Relaxed structures from a DFT study of the aqueous equilibrium [Ce(HO2)(H2O)7]³⁺ + HO2⁻ ⇌ [Ce(HO2)2(H2O)5]²⁺ + 2 H2O; ligand, in any protonation state: peroxide

They can include metastable forms and fragments. Learned potentials proposed many of the starting structures.

A dissolved species (1 Ce, 14 H and 10 O atoms, charge +2, singlet), relaxed in B3LYP-D4 in a continuum of water:
25
pbc="F F F"
Ce 0.211 0.375 0.139
O 0.653 1.904 -1.785
O 0.931 2.368 -0.455
O 0.893 -0.072 2.493
O 1.855 0.505 1.599
O -1.781 -0.8 1.192
O -0.34 -0.994 -1.929
O 2.41 -0.143 -1.112
O 0.848 -2.099 0.569
O -1.952 1.347 -0.84
O -0.773 2.064 1.789
H 1.529 1.631 -2.128
H 1.126 -1.024 2.507
H -2.241 -1.424 0.606
H -1.567 -1.305 1.992
H -0.555 -1.925 -1.759
H -1.063 -0.653 -2.481
H 3.172 -0.328 -0.54
H 2.356 -0.891 -1.728
H 1.557 -2.435 -0.003
H 0.117 -2.732 0.482
H -1.953 1.446 -1.806
H -2.758 0.848 -0.629
H -1.307 1.651 2.486
H -1.37 2.686 1.343

A dissolved species (1 Ce, 12 H and 9 O atoms, charge +2, singlet), relaxed in B3LYP-D4 in a continuum of water:
22
pbc="F F F"
Ce 0.007 -0.474 -0.023
O -1.216 -2.103 0.78
O -2.32 -1.229 0.505
O 1.774 -1.814 1.081
O 1.956 -1.421 -0.289
O -0.372 0.223 2.372
O -0.884 -1.566 -2.092
O 1.55 1.393 0.743
O 1.056 0.485 -2.139
O -1.357 1.544 -0.52
H -2.592 -0.897 1.384
H 2.367 -1.22 1.584
H 0.359 0.716 2.78
H -0.595 -0.487 2.995
H -0.824 -1.1 -2.942
H -1.77 -1.96 -2.06
H 2.359 1.505 0.217
H 1.139 2.272 0.778
H 1.932 0.887 -2.024
H 0.513 1.164 -2.573
H -2.173 1.68 -0.011
H -0.906 2.403 -0.543

A dissolved species (1 Ce, 10 H and 8 O atoms, charge +2, singlet), relaxed in B3LYP-D4 in a continuum of water:
19
pbc="F F F"
Ce -0.411 0.315 -0.016
O 0.273 2.65 -0.351
O -0.482 2.007 -1.388
O -2.131 -0.255 1.674
O -2.167 1.032 1.041
O 0.03 -2.058 0.527
O -1.639 -0.652 -1.925
O 0.984 0.705 1.97
O 1.714 -0.143 -1.245
H 1.186 2.693 -0.704
H -1.795 -0.075 2.576
H 0.901 -2.449 0.35
H -0.268 -2.422 1.377
H -1.642 -0.178 -2.774
H -1.47 -1.585 -2.138
H 1.514 -0.035 2.31
H 1.559 1.488 2
H 2.155 -0.991 -1.072
H 1.688 -0.046 -2.212

A dissolved species (1 Ce, 16 H and 11 O atoms, charge +2, singlet), relaxed in B3LYP-D4 in a continuum of water:
28
pbc="F F F"
Ce 0.346 -0.074 -0.061
O 0.006 2.081 2.297
O 0.734 1.752 1.114
O 1.761 -2.115 0.499
O 2.38 -0.85 0.254
O 0.919 -1.255 -2.264
O -1.886 0.76 0.867
O 0.39 -0.63 2.463
O -0.434 1.847 -1.594
O -1.719 -0.533 -1.76
O -1.102 -2.12 0.623
O 2.226 1.301 -1.223
H 1.875 -1.274 -2.433
H 3.079 1.332 -0.762
H -0.766 2.608 -1.093
H -2.42 0.073 1.298
H -0.379 -1.185 2.675
H -1.733 -1.411 -2.172
H 1.736 -2.184 1.475
H 0.314 2.983 2.502
H -0.683 -2.961 0.38
H 1.974 2.228 -1.364
H -1.639 1.386 1.578
H -1.986 -2.15 0.224
H 0.525 -0.869 -3.064
H -2.581 -0.444 -1.321
H 0.26 0.205 2.95
H -1.197 1.501 -2.088

A dissolved species (1 Ce, 14 H and 10 O atoms, charge +2, singlet), relaxed in B3LYP-D4 in a continuum of water:
25
pbc="F F F"
Ce 0.135 -0.026 0.14
O 2.605 -0.289 -0.203
O 2.115 0.885 0.456
O -2.153 0.02 1.19
O -1.488 -1.237 1.014
O -0.587 2.362 -0.192
O 0.395 -2.262 -0.983
O 1.339 -1.621 1.816
O -1.65 -0.144 -1.777
O 0.159 1.035 2.433
O 0.917 0.675 -2.205
H 1.084 -2.553 1.724
H 1.068 -2.303 -1.682
H -0.669 1.433 2.746
H -0.66 2.644 -1.119
H 1.508 1.443 -2.251
H -2.28 0.595 -1.786
H -2.837 0.032 0.491
H 2.856 -0.882 0.537
H -1.43 2.607 0.223
H -0.411 -2.637 -1.372
H 0.175 0.868 -2.8
H 0.854 1.69 2.609
H 1.152 -1.387 2.74
H -2.197 -0.946 -1.75

A dissolved species (1 Ce, 14 H and 10 O atoms, charge +2, singlet), relaxed in B3LYP-D4 in a continuum of water:
25
pbc="F F F"
Ce -0.17 -0.051 0.464
O 0.77 -0.285 2.439
O 1.697 0.697 1.953
O -2.543 -0.8 0.38
O -2.168 0.187 1.351
O -0.393 -1.474 -1.618
O -1.596 1.203 -1.35
O 2.08 -1.27 -0.036
O -0.423 -2.444 1.285
O -0.474 2.332 1.258
O 1.352 1.299 -1.062
H 2.475 0.168 1.68
H -2.951 -0.277 -0.341
H -1.212 -1.36 -2.127
H 0.33 -1.374 -2.257
H -1.26 1.107 -2.255
H -1.686 2.159 -1.205
H 2.43 -1.111 -0.928
H 2.021 -2.235 0.051
H -0.706 -3.08 0.608
H 0.371 -2.827 1.691
H -1.307 2.781 1.046
H 0.233 2.962 1.044
H 2.19 1.582 -0.662
H 0.94 2.107 -1.407

A dissolved species (1 Ce, 12 H and 9 O atoms, charge +2, singlet), relaxed in B3LYP-D4 in a continuum of water:
22
pbc="F F F"
Ce -0.306 0.205 0.368
O 0.152 1.193 2.262
O -0.01 -0.12 2.816
O -2.627 -0.522 -0.295
O -2.39 0.031 1.008
O 2.034 -0.747 0.457
O 1.333 2.049 -0.197
O -1.384 2.097 -0.883
O 0.037 -0.539 -1.996
O -0.491 -2.291 0.642
H -0.875 2.535 -1.584
H -0.036 -2.828 -0.027
H 2.699 -0.302 -0.094
H 0.875 -0.289 -2.418
H 2.146 2.062 0.334
H 0.904 -0.416 3.005
H -0.661 -0.308 -2.631
H -2.256 1.909 -1.268
H 1.624 2.101 -1.123
H -2.681 -1.487 -0.138
H -0.204 -2.639 1.502
H 2.117 -1.694 0.262

A dissolved species (1 Ce, 10 H and 8 O atoms, charge +2, singlet), relaxed in B3LYP-D4 in a continuum of water:
19
pbc="F F F"
Ce 0.061 0.099 -0.481
O 1.684 -0.875 -1.563
O 0.804 -2.006 -1.494
O -1.343 0.229 -2.506
O -1.191 1.405 -1.696
O 1.122 -0.711 1.604
O -1.704 -1.47 0.242
O -0.987 1.546 1.243
O 1.838 1.798 -0.557
H -0.9 1.315 2.182
H 1.706 2.63 -0.071
H 0.698 -0.49 2.45
H 1.208 -2.591 -0.821
H -1.489 -2.415 0.305
H 2.766 1.545 -0.42
H -1.901 1.85 1.117
H 2.069 -0.526 1.722
H -2.251 -0.084 -2.312
H -2.191 -1.249 1.054

A dissolved species (1 Ce, 16 H and 11 O atoms, charge +2, singlet), relaxed in B3LYP-D4 in a continuum of water:
28
pbc="F F F"
Ce -0.033 -0.017 0.149
O 2.103 0.534 -0.032
O 2.674 1.61 0.712
O 0.273 -1.875 1.24
O 0.262 -3.184 0.692
O -1.996 -0.111 1.786
O 1.335 -1.738 -1.319
O -1.514 -1.709 -1.032
O -0.013 2.535 0.373
O 0.762 0.746 2.451
O -2.214 1.125 -0.668
O 0.108 0.862 -2.265
H 3.614 1.358 0.773
H 0.821 -3.069 -0.112
H -2.347 0.752 2.062
H -1.772 -0.573 2.61
H 2.271 -1.486 -1.385
H 1.023 -1.834 -2.234
H -2.468 -1.572 -0.921
H -1.331 -2.597 -0.672
H 0.898 2.858 0.487
H -0.356 2.991 -0.413
H 0.942 0.006 3.052
H 1.631 1.162 2.269
H -2.241 1.377 -1.604
H -3.048 0.659 -0.497
H -0.403 0.341 -2.906
H 1.02 0.851 -2.597

A dissolved species with 12 outer waters (1 Ce, 38 H and 22 O atoms, charge +2, singlet), relaxed in B3LYP-D4 in a continuum of water:
61
pbc="F F F"
Ce -0.255 1.557 -1.602
O -0.377 1.804 -4.095
O 0.123 2.906 -3.319
O 1.014 2.562 0.302
O 1.322 2.972 -1.042
O -1.776 0.65 0.258
O -1.047 -0.619 -2.521
O 1.714 0.552 -2.931
O 0.995 -0.394 -0.297
O -2.631 1.942 -2.401
O -1.379 3.655 -0.582
H 0.441 1.317 -4.338
H 1.829 2.021 0.56
H -2.151 -0.176 -0.09
H -1.358 0.395 1.129
H -1.029 -1.477 -2.03
H -1.86 -0.606 -3.071
H 2.6 0.856 -2.595
H 1.731 -0.424 -2.867
H 1.312 -1.094 -0.919
H 0.425 -0.854 0.337
H -2.995 1.232 -2.977
H -3.283 2.089 -1.685
H -0.857 3.976 0.169
H -2.277 3.476 -0.226
O -0.794 -3 -1.254
H -0.883 -2.927 -0.267
H -1.376 -3.725 -1.526
O -1.956 0.379 4.931
H -2.332 1.273 4.95
H -2.702 -0.202 5.149
O 1.673 -2.219 -2.189
H 2.427 -2.806 -2.029
H 0.865 -2.733 -1.959
O -1.04 -2.78 1.443
H -1.04 -1.882 1.853
H -0.319 -3.249 1.892
O 0.989 -3.351 4.381
H 0.04 -3.509 4.255
H 1.409 -4.196 4.153
O -0.764 -0.233 2.535
H 0.185 -0.426 2.726
H -1.194 -0.011 3.395
O 1.792 -1.191 2.915
H 1.962 -1.503 2.013
H 1.552 -2.001 3.431
O 3.874 0.548 3.244
H 3.185 -0.158 3.292
H 4.72 0.089 3.359
O -3.341 -0.199 -3.987
H -3.287 -0.101 -4.951
H -4.157 -0.697 -3.821
O -3.778 2.505 0.064
H -4.559 2.605 0.628
H -3.254 1.752 0.416
O 4.08 1.374 -1.894
H 3.889 1.265 -0.933
H 4.816 0.771 -2.078
O 3.107 1.044 0.663
H 3.473 0.892 1.57
H 2.509 0.289 0.465

A dissolved species with 12 outer waters (1 Ce, 38 H and 22 O atoms, charge +2, singlet), relaxed in B3LYP-D4 in a continuum of water:
61
pbc="F F F"
Ce 0.357 1.541 0.263
O 1.112 2.881 -1.704
O 1.249 3.44 -0.389
O 0.516 1.51 2.784
O 1.592 2.107 2.041
O -1.818 0.463 1.097
O 0.148 -0.165 -1.606
O 2.775 0.825 -0.304
O 0.909 -0.731 1.383
O -1.518 2.367 -1.26
O -1.03 3.403 1.354
H 2.064 2.742 -2.004
H 0.789 0.568 2.865
H -2.579 0.577 0.475
H -1.755 -0.512 1.264
H -0.51 -0.901 -1.498
H -0.109 0.3 -2.438
H 3.353 0.775 0.504
H 2.836 -0.041 -0.768
H 1.663 -1.31 1.122
H 0.131 -1.34 1.424
H -1.281 2.157 -2.19
H -2.391 1.933 -1.115
H -1.665 3.066 2.034
H -1.574 3.817 0.667
O -3.773 0.928 -0.716
H -4.636 1.285 -0.46
H -3.947 0.162 -1.315
O -1.365 -2.168 1.293
H -1.744 -2.889 1.849
H -1.511 -2.394 0.346
O 3.669 2.51 -2.223
H 3.871 2.02 -3.036
H 3.592 1.824 -1.516
O 2.833 -2.579 0.647
H 2.835 -2.33 -0.307
H 2.448 -3.467 0.689
O -2.628 2.102 3.147
H -2.446 1.362 2.521
H -3.582 2.26 3.083
O 2.543 -1.473 -1.812
H 2.953 -1.497 -2.689
H 1.64 -1.09 -1.923
O 4.117 0.952 2.021
H 4.172 0.04 2.394
H 3.266 1.326 2.332
O -1.592 -2.233 -1.42
H -2.471 -1.964 -1.781
H -1.305 -2.987 -1.957
O 4.348 -1.684 2.783
H 3.851 -1.934 3.577
H 3.839 -2.067 2.033
O -4.006 -1.28 -2.331
H -4.778 -1.846 -2.168
H -4.031 -1.091 -3.284
O -0.683 1.366 -3.733
H -1.305 1.016 -4.39
H -0.016 1.853 -4.241
O -2.378 -4.122 2.933
H -3.241 -4.474 2.661
H -1.805 -4.904 2.99

A dissolved species with 12 outer waters (1 Ce, 36 H and 21 O atoms, charge +2, singlet), relaxed in B3LYP-D4 in a continuum of water:
58
pbc="F F F"
Ce 0.189 -0.706 1.946
O -1.576 -0.707 3.243
O -2.319 -0.723 2.018
O 0.974 -0.26 4.249
O 1.512 -1.39 3.543
O -0.359 1.741 2.072
O -0.915 -2.762 1.008
O 2.262 0.668 1.326
O 1.891 -2.364 1.027
O -0.106 -0.044 -0.493
H -2.66 0.22 1.898
H 1.726 0.419 4.213
H -1.31 1.89 1.855
H 0.147 2.289 1.432
H -0.375 -3.478 0.642
H -1.616 -2.574 0.329
H 2.983 0.173 0.856
H 2.058 1.47 0.793
H 2.786 -1.973 0.936
H 1.624 -2.538 0.089
H -1.004 0.257 -0.777
H 0.509 0.65 -0.78
O 2.978 1.378 3.869
H 2.854 1.258 2.897
H 2.776 2.31 4.043
O -2.975 1.708 1.352
H -3.812 2.175 1.594
H -3.029 1.442 0.405
O -2.735 -2.189 -0.94
H -2.258 -2.406 -1.788
H -3.539 -2.73 -0.937
O -1.237 -2.6 -3.161
H -1.156 -1.684 -3.506
H -0.381 -2.727 -2.693
O 1.798 1.067 -3.199
H 1.725 1.735 -2.499
H 0.874 0.771 -3.374
O 4.075 -0.898 0.128
H 3.916 -0.948 -0.849
H 5.029 -0.785 0.253
O -0.783 0.143 -3.75
H -1.125 0.51 -4.581
H -1.374 0.492 -3.061
O -2.712 0.526 -1.116
H -2.915 -0.443 -1.074
H -3.216 0.877 -1.865
O 3.285 -1.069 -2.471
H 2.796 -0.256 -2.768
H 3.872 -1.314 -3.202
O -5.242 3 2.151
H -6.064 2.642 1.782
H -5.258 3.941 1.914
O 1.29 2.972 0.197
H 0.929 3.045 -0.701
H 1.736 3.817 0.366
O 1.034 -2.391 -1.56
H 1.848 -2.058 -2.004
H 0.573 -1.571 -1.276

A dissolved species with 12 outer waters (1 Ce, 36 H and 21 O atoms, charge +2, singlet), relaxed in B3LYP-D4 in a continuum of water:
58
pbc="F F F"
Ce 0.177 -1.595 -0.451
O -1.174 -2.91 0.682
O -2.174 -1.998 0.199
O 1.606 -3.402 0.41
O 1.796 -2.982 -0.953
O 0.108 -0.619 1.886
O -1.045 -2.877 -2.235
O 2.204 -0.125 -0.022
O 1.045 -0.972 -2.759
O -0.84 0.625 -0.919
H -2.417 -1.453 1.007
H 2.381 -2.959 0.908
H 0.528 0.28 1.95
H -0.824 -0.514 2.186
H -0.49 -3.022 -3.016
H -1.869 -2.419 -2.572
H 2.669 0.219 -0.819
H 2.077 0.63 0.606
H 1.845 -0.4 -2.752
H 0.355 -0.476 -3.253
H -1.654 0.935 -0.443
H -0.224 1.399 -0.986
O 2.043 -1.429 3.81
H 2.343 -0.537 4.088
H 1.265 -1.25 3.24
O 1.571 1.609 1.943
H 1.138 2.487 1.81
H 2.045 1.62 2.803
O -2.593 -0.395 2.257
H -2.92 0.372 1.725
H -3.24 -0.563 2.959
O 3.495 -2.049 1.565
H 3.257 -1.275 1.009
H 3.079 -1.845 2.441
O -3.148 -1.538 -3.208
H -2.598 -0.78 -3.506
H -3.714 -1.17 -2.494
O 0.329 3.928 1.211
H -0.623 3.903 1.395
H 0.415 3.64 0.274
O 3.313 0.58 -2.427
H 3.329 1.484 -2.778
H 4.171 0.194 -2.665
O -1.217 0.396 -3.647
H -1.213 0.637 -2.691
H -1.241 1.233 -4.135
O 0.806 2.753 -1.262
H 0.643 3.196 -2.11
H 1.736 2.475 -1.292
O -3.165 1.32 0.274
H -3.814 0.79 -0.251
H -3.48 2.236 0.259
O -4.734 -0.425 -1.147
H -4.995 -1.134 -0.536
H -5.571 -0.082 -1.5
O 2.867 1.225 4.365
H 3.825 1.377 4.398
H 2.518 1.648 5.166
